Relaxed structures: Cmcm NbB(111) on R-3m Bi2Se3(0001)

5 cells of NbB(111) on 7 of Bi2Se3(0001), with [3-1-2] along [10-10]; the film is strained by +3.3% and −1.9% in the plane and −0.2% along its normal. The learned potential PET-MAD placed the film on the substrate, for up to three pairs of terminations. DFT then relaxed up to 6 Å on each side of the interface, with the rest of the substrate held and the rest of the film rigid, and the same atoms of each slab alone.

The interface (60 B, 42 Bi, 60 Nb and 63 Se atoms), relaxed in r2SCAN+rVV10:
225
Lattice="0 7.1838 0 -14.5165 -3.5919 0 0 0 53.76" pbc="T T F"
Se -14.508 -3.585 6.591
Se -12.434 0.007 6.591
Se -8.287 0.007 6.591
Se -4.139 0.007 6.591
Se -10.361 3.599 6.591
Se -6.213 3.599 6.591
Se -2.066 3.599 6.591
Bi -12.436 -2.388 8.13
Bi -14.51 1.204 8.13
Bi -10.363 1.204 8.13
Bi -6.215 1.204 8.13
Bi -2.067 1.204 8.13
Bi -8.289 4.795 8.13
Bi -4.141 4.795 8.13
Se -14.511 -1.194 10.066
Se -10.364 -1.194 10.066
Se -6.216 -1.194 10.066
Se -12.438 2.398 10.066
Se -8.29 2.398 10.066
Se -4.142 2.398 10.066
Se -2.069 5.99 10.066
Bi -12.443 0 11.986
Bi -8.295 0 11.986
Bi -4.148 0 11.986
Bi 0 0 11.986
Bi -10.369 3.592 11.986
Bi -6.221 3.592 11.986
Bi -2.074 3.592 11.986
Se -12.443 -2.395 13.544
Se -10.369 1.197 13.544
Se -6.221 1.197 13.544
Se -2.074 1.197 13.544
Se -8.295 4.789 13.544
Se -4.148 4.789 13.544
Se 0 4.789 13.544
Se -10.369 -1.197 16.291
Se -6.221 -1.197 16.291
Se -12.443 2.395 16.291
Se -8.295 2.395 16.291
Se -4.148 2.395 16.291
Se 0 2.395 16.291
Se -2.074 5.987 16.291
Bi -12.443 0 17.85
Bi -8.295 0 17.85
Bi -4.148 0 17.85
Bi 0 0 17.85
Bi -10.369 3.592 17.85
Bi -6.221 3.592 17.85
Bi -2.074 3.592 17.85
Se -12.443 -2.395 19.785
Se -10.369 1.197 19.785
Se -6.221 1.197 19.785
Se -2.074 1.197 19.785
Se -8.295 4.789 19.785
Se -4.148 4.789 19.785
Se 0 4.789 19.785
Bi -10.369 -1.197 21.721
Bi -6.221 -1.197 21.721
Bi -12.443 2.395 21.721
Bi -8.295 2.395 21.721
Bi -4.148 2.395 21.721
Bi 0 2.395 21.721
Bi -2.074 5.987 21.721
Se -12.443 0 23.279
Se -8.295 0 23.279
Se -4.148 0 23.279
Se 0 0 23.279
Se -10.369 3.592 23.279
Se -6.221 3.592 23.279
Se -2.074 3.592 23.279
Se -12.443 -2.395 26.026
Se -10.369 1.197 26.026
Se -6.221 1.197 26.026
Se -2.074 1.197 26.026
Se -8.295 4.789 26.026
Se -4.148 4.789 26.026
Se 0 4.789 26.026
Bi -10.369 -1.197 27.585
Bi -6.221 -1.197 27.585
Bi -12.443 2.395 27.585
Bi -8.295 2.395 27.585
Bi -4.148 2.395 27.585
Bi 0 2.395 27.585
Bi -2.074 5.987 27.585
Se -12.436 0.049 29.326
Se -0.048 7.07 29.425
Se -8.204 -0.041 29.489
Se -2.041 3.608 29.488
Se -4.16 -0.004 29.58
Se -10.427 3.472 29.627
Se -6.318 3.639 29.66
Bi -6.199 1.109 31.002
Bi -1.35 1.565 31.122
Bi -10.554 1.178 31.437
Bi -12.78 -1.676 31.498
Bi -8.485 4.649 31.46
Se -6.52 -1.056 33.047
Bi -13.094 0.974 33.002
Se -8.58 2.406 33.055
Bi -3.963 4.991 33.084
Se -2.397 -0.064 33.635
Se -10.246 -1.727 33.824
Se -1.495 3.495 33.932
Se -13.273 3.821 33.932
Se -5.214 2.05 34.002
Nb -9.349 3.44 35.526
B -13.083 -2.283 35.613
Nb -12.149 -0.189 35.573
Nb -6.428 -0.187 35.564
B -4.358 1.191 35.623
B -10.189 1.284 35.632
B -7.287 4.826 35.638
B -1.442 4.775 35.565
Nb -0.672 6.971 35.597
Nb -3.559 3.395 35.673
Nb -9.325 -0.908 36.132
Nb -12.238 2.618 36.09
Nb -3.529 6.23 36.059
Nb -0.614 2.611 36.204
Nb -6.482 2.691 36.181
B -14.267 1.302 36.303
B -8.491 1.327 36.266
B -5.623 4.907 36.313
B -11.378 -2.294 36.375
B -2.697 1.317 36.357
B -5.457 -0.996 37.641
B -14.149 2.567 37.635
B -11.234 -0.997 37.657
B -8.372 2.612 37.653
B -2.551 2.578 37.676
Nb -13.291 -2.385 37.87
Nb -10.395 1.237 37.9
Nb -4.609 1.224 37.882
Nb -7.518 4.837 37.906
Nb -1.677 4.804 37.851
Nb -13.273 0.441 38.299
Nb -1.676 0.437 38.305
Nb -7.484 0.468 38.302
Nb -10.373 4.048 38.305
Nb -4.584 4.048 38.306
B -9.51 -0.894 38.517
B -3.71 -0.912 38.498
B -12.406 2.672 38.493
B -6.625 2.7 38.531
B -0.805 2.677 38.533
B -9.38 0.371 39.866
B -3.575 0.361 39.852
B -12.283 3.956 39.851
B -6.485 3.967 39.867
B -0.674 3.962 39.854
Nb -14.322 2.602 40.05
Nb -11.422 -0.993 40.063
Nb -5.616 -0.981 40.066
Nb -8.524 2.61 40.075
Nb -2.713 2.606 40.061
Nb -14.317 -1.762 40.52
Nb -8.51 -1.762 40.52
Nb -11.413 1.83 40.52
Nb -5.607 1.83 40.52
Nb -2.704 5.422 40.52
B -13.453 0.463 40.713
B -7.647 0.463 40.713
B -1.84 0.463 40.713
B -10.55 4.055 40.713
B -4.743 4.055 40.713
B -10.419 -1.835 42.062
B -13.322 1.757 42.062
B -7.516 1.757 42.062
B -1.709 1.757 42.062
B -4.612 5.349 42.062
Nb -9.558 0.393 42.257
Nb -3.752 0.393 42.257
Nb -12.462 3.985 42.257
Nb -6.655 3.985 42.257
Nb -0.848 3.985 42.257
Nb -12.451 -0.381 42.715
Nb -6.644 -0.381 42.715
Nb -9.548 3.21 42.715
Nb -3.741 3.21 42.715
Nb -0.838 6.802 42.715
B -14.498 -1.741 42.909
B -8.692 -1.741 42.909
B -11.595 1.851 42.909
B -5.788 1.851 42.909
B -2.885 5.443 42.909
B -14.357 -0.459 44.267
B -8.551 -0.459 44.267
B -2.744 -0.459 44.267
B -11.454 3.133 44.267
B -5.647 3.133 44.267
Nb -10.591 -1.815 44.483
Nb -13.494 1.776 44.483
Nb -7.688 1.776 44.483
Nb -1.881 1.776 44.483
Nb -4.785 5.368 44.483
Nb -13.47 -2.591 44.896
Nb -10.567 1.001 44.896
Nb -4.761 1.001 44.896
Nb -7.664 4.593 44.896
Nb -1.857 4.593 44.896
B -12.612 -0.355 45.118
B -6.805 -0.355 45.118
B -9.708 3.237 45.118
B -3.902 3.237 45.118
B -0.998 6.829 45.118
Nb -14.505 -0.417 46.602
Nb -8.699 -0.417 46.602
Nb -2.892 -0.417 46.602
B -12.459 0.933 46.563
B -6.652 0.933 46.563
B -0.846 0.933 46.563
Nb -11.602 3.175 46.602
Nb -5.795 3.175 46.602
B -9.556 4.525 46.563
B -3.749 4.525 46.563
Nb -11.64 -1.158 47.104
Nb -5.833 -1.158 47.104
Nb -8.737 2.434 47.104
Nb -2.93 2.434 47.104
Nb -0.027 6.026 47.104
B -13.597 -2.589 47.204
B -10.694 1.003 47.204
B -4.887 1.003 47.204
B -7.791 4.595 47.204
B -1.984 4.595 47.204

The strained slab of Cmcm NbB(111) alone (60 B and 60 Nb atoms), relaxed in r2SCAN+rVV10:
120
Lattice="0 7.1838 0 -14.5165 -3.5919 0 0 0 25.6" pbc="T T F"
B -13.151 -2.389 6.998
B -10.248 1.203 6.998
B -4.441 1.203 6.998
B -7.344 4.795 6.998
B -1.538 4.795 6.998
Nb -12.219 -0.204 7.083
Nb -6.413 -0.204 7.083
Nb -9.316 3.388 7.083
Nb -3.509 3.388 7.083
Nb -0.606 6.98 7.083
B -11.38 -2.306 7.623
Nb -9.336 -0.955 7.589
B -14.284 1.286 7.623
B -8.477 1.286 7.623
B -2.671 1.286 7.623
Nb -12.24 2.637 7.589
Nb -6.433 2.637 7.589
Nb -0.626 2.637 7.589
B -5.574 4.878 7.623
Nb -3.53 6.229 7.589
B -11.256 -1.015 9.07
B -5.449 -1.015 9.07
B -14.159 2.577 9.07
B -8.353 2.577 9.07
B -2.546 2.577 9.07
Nb -13.294 -2.377 9.294
Nb -10.39 1.215 9.294
Nb -4.584 1.215 9.294
Nb -7.487 4.807 9.294
Nb -1.681 4.807 9.294
Nb -13.276 0.448 9.702
Nb -7.47 0.448 9.702
Nb -1.663 0.448 9.702
Nb -10.373 4.04 9.702
Nb -4.566 4.04 9.702
B -9.506 -0.915 9.932
B -3.7 -0.915 9.932
B -12.41 2.677 9.932
B -6.603 2.677 9.932
B -0.797 2.677 9.932
B -9.374 0.365 11.274
B -3.567 0.365 11.274
B -12.277 3.956 11.274
B -6.47 3.956 11.274
B -0.664 3.957 11.274
Nb -11.419 -0.989 11.474
Nb -5.613 -0.989 11.474
Nb -14.323 2.603 11.474
Nb -8.516 2.603 11.474
Nb -2.709 2.603 11.474
Nb -14.31 -1.764 11.931
Nb -8.503 -1.764 11.931
Nb -11.406 1.828 11.931
Nb -5.6 1.828 11.931
Nb -2.696 5.42 11.931
B -13.446 0.461 12.125
B -7.639 0.461 12.125
B -1.833 0.461 12.125
B -10.543 4.052 12.125
B -4.736 4.052 12.125
B -10.412 -1.837 13.473
B -13.315 1.755 13.473
B -7.509 1.755 13.473
B -1.702 1.755 13.473
B -4.605 5.347 13.473
Nb -9.551 0.39 13.668
Nb -3.744 0.39 13.668
Nb -12.454 3.982 13.668
Nb -6.648 3.982 13.668
Nb -0.841 3.982 13.668
Nb -12.444 -0.384 14.127
Nb -6.637 -0.384 14.127
Nb -9.541 3.208 14.127
Nb -3.734 3.208 14.127
Nb -0.831 6.8 14.127
B -14.491 -1.743 14.32
B -8.684 -1.743 14.32
B -11.588 1.849 14.32
B -5.781 1.849 14.32
B -2.878 5.441 14.32
B -14.35 -0.461 15.679
B -8.543 -0.461 15.679
B -2.737 -0.461 15.679
B -11.447 3.131 15.679
B -5.64 3.131 15.679
Nb -10.584 -1.818 15.895
Nb -13.487 1.774 15.895
Nb -7.681 1.774 15.895
Nb -1.874 1.774 15.895
Nb -4.777 5.366 15.895
Nb -13.463 -2.593 16.307
Nb -10.56 0.999 16.307
Nb -4.753 0.999 16.307
Nb -7.657 4.591 16.307
Nb -1.85 4.591 16.307
B -12.604 -0.357 16.53
B -6.798 -0.357 16.53
B -9.701 3.235 16.53
B -3.895 3.235 16.53
B -0.991 6.826 16.53
Nb -14.498 -0.419 18.014
Nb -8.691 -0.419 18.014
Nb -2.885 -0.419 18.014
B -12.452 0.931 17.974
B -6.645 0.931 17.974
B -0.839 0.931 17.974
Nb -11.595 3.172 18.014
Nb -5.788 3.172 18.014
B -9.548 4.523 17.974
B -3.742 4.523 17.974
Nb -11.633 -1.16 18.516
Nb -5.826 -1.16 18.516
Nb -8.729 2.432 18.516
Nb -2.923 2.432 18.516
Nb -0.02 6.024 18.516
B -13.59 -2.591 18.615
B -10.687 1.001 18.615
B -4.88 1.001 18.615
B -7.783 4.593 18.615
B -1.977 4.593 18.615
